Relaxed structures from a DFT study of TiCl4 adsorbed on hydroxylated bixbyite In2O3(111), with 3.4 bridging OH per nm²

They can include metastable forms and reference structures, such as a clean host or a free molecule. Learned potentials proposed many of the starting structures, and made any amorphous part.

A slab (Cl4H12In48O78Ti), relaxed in r2SCAN+rVV10 with the first 49 atoms held:
143
Lattice="14.3236 0 0 -7.1618 12.4046 0 0 0 32" pbc="T T F"
H 4.276 0.312 5.001
H 11.913 3.546 5
H 5.291 8.563 5
H 0.086 6.326 5.257
H -1.729 9.163 5.256
H 1.632 9.319 5.257
O 4.125 0.157 5.938
O 12.12 3.493 5.937
O 5.232 8.755 5.94
O -0.043 6.332 6.211
O 1.694 9.202 6.211
O -1.659 9.272 6.21
O 3.449 5.996 6.622
O -3.696 6.417 6.621
O 0.241 12.394 6.621
O 8.838 3.029 6.812
O 5.363 3.233 6.812
O 7.277 6.14 6.812
O 10.528 0.131 6.859
O 2.008 3.218 6.858
O 8.942 9.053 6.859
In -1.904 5.331 7.169
In 3.492 8.091 7.17
In -1.595 11.385 7.169
In 3.666 1.933 7.328
In 7.031 1.986 7.265
In 10.812 2.209 7.328
In 9.084 5.096 7.264
In 5.364 5.319 7.264
In 7 8.26 7.328
In -0.003 8.269 7.389
In 1.7 5.216 7.525
In -3.497 8.32 7.525
In 1.79 11.269 7.525
In 0.347 2.245 7.673
In -5.394 10.978 7.673
In 5.04 11.583 7.672
O 1.87 0.644 7.817
O 12.826 1.298 7.816
O 6.782 10.46 7.818
O -0.257 4.351 8.133
O 3.517 10.007 8.134
O -3.268 10.448 8.133
O 5.279 0.783 8.196
O 11.002 4.181 8.196
O 5.197 7.437 8.195
O -1.653 7.294 8.305
O 1.667 7.327 8.305
O -0.021 10.185 8.306
O 7.311 2.271 9.318
O 5.47 4.962 9.335
O 8.727 5.237 9.336
O 10.545 1.835 9.511
O 3.482 2.358 9.518
O 7.461 8.222 9.535
O 1.937 4.893 9.697
O -3.905 8.269 9.715
O 1.96 11.642 9.68
O 0.289 2.038 9.844
O -5.557 11.133 9.848
O 5.256 11.641 9.83
In 12.536 1.336 10.115
In 6.879 10.192 10.145
In 2.055 0.88 10.156
In 5.41 1.299 10.203
In 10.485 4.024 10.187
In 5.575 7.078 10.205
In 0.001 4.16 10.324
In -3.568 10.329 10.333
In 3.565 10.331 10.304
In 8.743 1.188 10.443
In 7.172 4.15 10.374
In 3.827 4.23 10.461
In 1.796 6.933 10.466
In 8.9 7.01 10.516
In -2.053 7.389 10.476
In 0.258 10.482 10.46
O -0.305 6.252 10.829
O 1.899 9.025 10.763
O -1.61 9.5 10.821
O -1.935 3.373 10.931
O 5.195 9.044 10.936
O -3.28 12.387 10.925
O 6.878 0.063 11.083
O 10.82 5.904 11.128
O 3.787 6.425 11.126
O 5.605 3.06 11.375
O 8.89 3.305 11.357
O 7.05 6.083 11.39
O 12.639 0.866 12.245
O 1.63 1.02 12.285
O 7.163 10.503 12.283
O 9.122 0.834 12.452
O 0.237 3.984 12.525
O 3.324 4.083 12.451
O -3.878 10.189 12.521
O 3.601 10.662 12.473
O 9.092 7.543 12.608
O 0.373 10.228 12.728
O 1.532 7 12.765
O -1.923 7.538 12.87
In -1.64 2.873 13.019
In 2.094 9.106 12.965
In -1.737 9.672 13.033
In -0.294 6.075 13.05
In 5.333 9.423 13.096
In -3.683 12.371 13.09
In -0.005 0.01 13.189
In 10.576 6.208 13.242
In 7.308 0.013 13.299
In 3.509 6.068 13.333
In 8.949 2.897 13.43
In 8.679 9.414 13.439
In 10.803 0.138 13.478
In 1.901 2.959 13.471
In 5.224 3.169 13.456
In 7.249 6.298 13.485
O -1.792 11.688 13.645
O -2.089 4.841 13.698
O 8.887 4.987 13.798
O 3.778 8.16 13.777
O 7.037 2.116 13.873
O 5.466 5.244 13.87
O 3.66 1.853 14.026
O 10.91 2.23 14.004
O 6.901 8.33 14.008
O -0.008 1.943 14.379
O -5.54 11.512 14.35
O 5.456 11.465 14.387
O 2.331 4.744 14.693
H -2.13 4.901 14.667
O 1.898 11.87 14.661
H -0.181 1.936 15.327
O -3.328 6.469 15.348
H 5.526 11.332 15.339
H -5.42 11.526 15.306
H 1.915 5.034 15.509
Cl -0.952 9.381 15.569
H 1.82 11.85 15.619
Cl -0.342 6.251 15.74
Cl -4.226 9.193 15.779
Ti -2.414 7.603 16.172
Cl -2.57 7.273 18.341

A slab (Cl4H12In48O78Ti), relaxed in r2SCAN+rVV10 with the first 49 atoms held:
143
Lattice="14.3236 0 0 -7.1618 12.4046 0 0 0 32" pbc="T T F"
H 4.276 0.312 5.001
H 11.913 3.546 5
H 5.291 8.563 5
H 0.086 6.326 5.257
H -1.729 9.163 5.256
H 1.632 9.319 5.257
O 4.125 0.157 5.938
O 12.12 3.493 5.937
O 5.232 8.755 5.94
O -0.043 6.332 6.211
O 1.694 9.202 6.211
O -1.659 9.272 6.21
O 3.449 5.996 6.622
O -3.696 6.417 6.621
O 0.241 12.394 6.621
O 8.838 3.029 6.812
O 5.363 3.233 6.812
O 7.277 6.14 6.812
O 10.528 0.131 6.859
O 2.008 3.218 6.858
O 8.942 9.053 6.859
In -1.904 5.331 7.169
In 3.492 8.091 7.17
In -1.595 11.385 7.169
In 3.666 1.933 7.328
In 7.031 1.986 7.265
In 10.812 2.209 7.328
In 9.084 5.096 7.264
In 5.364 5.319 7.264
In 7 8.26 7.328
In -0.003 8.269 7.389
In 1.7 5.216 7.525
In -3.497 8.32 7.525
In 1.79 11.269 7.525
In 0.347 2.245 7.673
In -5.394 10.978 7.673
In 5.04 11.583 7.672
O 1.87 0.644 7.817
O 12.826 1.298 7.816
O 6.782 10.46 7.818
O -0.257 4.351 8.133
O 3.517 10.007 8.134
O -3.268 10.448 8.133
O 5.279 0.783 8.196
O 11.002 4.181 8.196
O 5.197 7.437 8.195
O -1.653 7.294 8.305
O 1.667 7.327 8.305
O -0.021 10.185 8.306
O 7.31 2.271 9.321
O 5.475 4.963 9.336
O 8.749 5.258 9.35
O 10.535 1.836 9.503
O 3.482 2.365 9.522
O 7.471 8.217 9.556
O 1.928 4.908 9.699
O -3.897 8.261 9.706
O 1.946 11.631 9.679
O 0.29 2.029 9.826
O -5.552 11.116 9.841
O 5.255 11.648 9.834
In 2.053 0.868 10.131
In 12.534 1.346 10.127
In 5.409 1.295 10.205
In 10.49 4.045 10.195
In 5.592 7.085 10.204
In 6.88 10.195 10.155
In -0.019 4.167 10.311
In -3.565 10.305 10.349
In 3.559 10.338 10.306
In 8.746 1.183 10.43
In 7.178 4.156 10.371
In -2.039 7.323 10.394
In 3.822 4.238 10.463
In 1.767 6.941 10.477
In 0.237 10.458 10.481
In 8.917 7.017 10.576
O 1.879 9.037 10.778
O -1.945 3.378 10.888
O -0.318 6.267 10.932
O 5.186 9.05 10.932
O -1.613 9.373 10.949
O -3.277 12.37 10.896
O 6.873 0.038 11.073
O 3.79 6.436 11.1
O 10.849 5.951 11.169
O 5.604 3.061 11.372
O 8.894 3.33 11.365
O 7.05 6.077 11.406
O 12.62 0.923 12.265
O 1.633 0.989 12.251
O 7.164 10.514 12.291
O 9.117 0.844 12.437
O 0.317 3.83 12.405
O 3.345 4.113 12.479
O -3.894 10.213 12.514
O 3.589 10.68 12.472
O 1.565 7.011 12.736
O 9.144 7.476 12.679
O 0.347 10.231 12.784
In -1.688 2.988 13.039
In 2.086 9.126 12.98
In 5.333 9.446 13.091
In -1.769 9.786 13.13
In -3.73 12.384 13.072
In 14.294 0.034 13.19
In 7.319 0.034 13.305
In -0.004 5.785 13.27
In 3.544 6.11 13.279
In 1.909 2.89 13.416
In 8.933 2.892 13.434
In 5.228 3.176 13.45
In 10.634 6.072 13.351
In 10.814 0.174 13.466
O -1.903 4.993 13.539
In 7.267 6.298 13.498
In 8.693 9.389 13.458
O -1.812 11.805 13.601
O -2.23 7.852 13.843
O 3.776 8.182 13.782
O 7.025 2.126 13.876
O 8.867 4.956 13.88
O 5.454 5.257 13.897
O 3.653 1.87 14.031
O 10.882 2.267 14.004
O 6.883 8.321 13.97
O -5.542 11.566 14.331
O -0.016 1.96 14.366
O 5.439 11.473 14.384
O 1.901 4.836 14.516
O 1.902 11.927 14.654
H -0.164 1.939 15.318
H 5.509 11.349 15.337
H -5.415 11.543 15.287
H 1.761 4.958 15.461
O -3.421 6.325 15.515
H 1.815 11.834 15.607
Cl -0.172 6.663 15.733
Ti -2.281 7.826 15.723
Cl -4.453 9.129 15.739
Cl -1.109 9.873 15.829
H 10.339 5.954 16.2
Cl -2.424 7.644 17.992
